BeCd4Se4S (I-4)

BeCd4Se4S was derived from BeCd4Se5 (I-4; itself a constructed crystal) by replacing 20% of the Se by S in an ordered pattern.

We optimised the atoms and lattice with plane-wave r2SCAN in VASP, keeping the symmetry. We then ran the hybrid HSE06 (VASP) on the result. For comparison we relaxed it with PBEsol (VASP).

Computing times, on virtual CPUs of a shared Intel Xeon server
Method | k-points | One run
r2SCAN (VASP) | 5×5×5 | 3.3 min on 2 CPUs
PBEsol (VASP) | 5×5×5 | 2.4 min on 1 CPU
mTASK (VASP) | 5×5×5 | 5.3 min on 1 CPU
HSE06 (VASP) | 3×3×3 | 2.6 min on 16 CPUs
One run is the wall time to compute the 10-atom cell from scratch, at fixed geometry with those k-points, plus any analysis of its bands, orbitals and charges, which differs between methods.

The formation energy's elemental references include the S8 molecule.

Tetragonal, I-4 (No. 82), with a = 9.266 Å, c = 5.915 Å
Be 2a (0, 0, 0)
S 2d (1/2, 0, 1/4)
Se 8g (0.318, 0.415, 0.284)
Cd 8g (0.400, 0.204, 0.010)

Be has 4 Se at 2.26 Å; Cd has 1 S at 2.54 and 3 Se at 2.65 to 2.66 Å.

At 0 K, PBEsol finds no imaginary vibration at the zone centre. Its r2SCAN energy of mixing from BeCd4Se5 and BeCd4S5 in the I-4 structure is +4 meV/atom.

Property | Method and value
Band gap (eV) | r2SCAN gives 1.59, HSE06 gives 2.08, PBEsol gives 1.06
Formation energy (eV/atom) | r2SCAN gives −0.785, PBEsol gives −0.608
Volume per atom (Å³) | r2SCAN gives 25.40, PBEsol gives 24.80
Bulk modulus (GPa) | r2SCAN gives 58, PBEsol gives 58
Harmonic-mean electron mass (m_e) | r2SCAN gives 0.137, PBEsol gives 0.102
Harmonic-mean hole mass (m_e) | r2SCAN gives 0.31, PBEsol gives 0.24

In r2SCAN the gap is direct; the valence edge is mainly Se p; the conduction edge is mainly Cd s and Se s. mTASK in the program VASP disagrees on the band gap, giving 2.80 eV.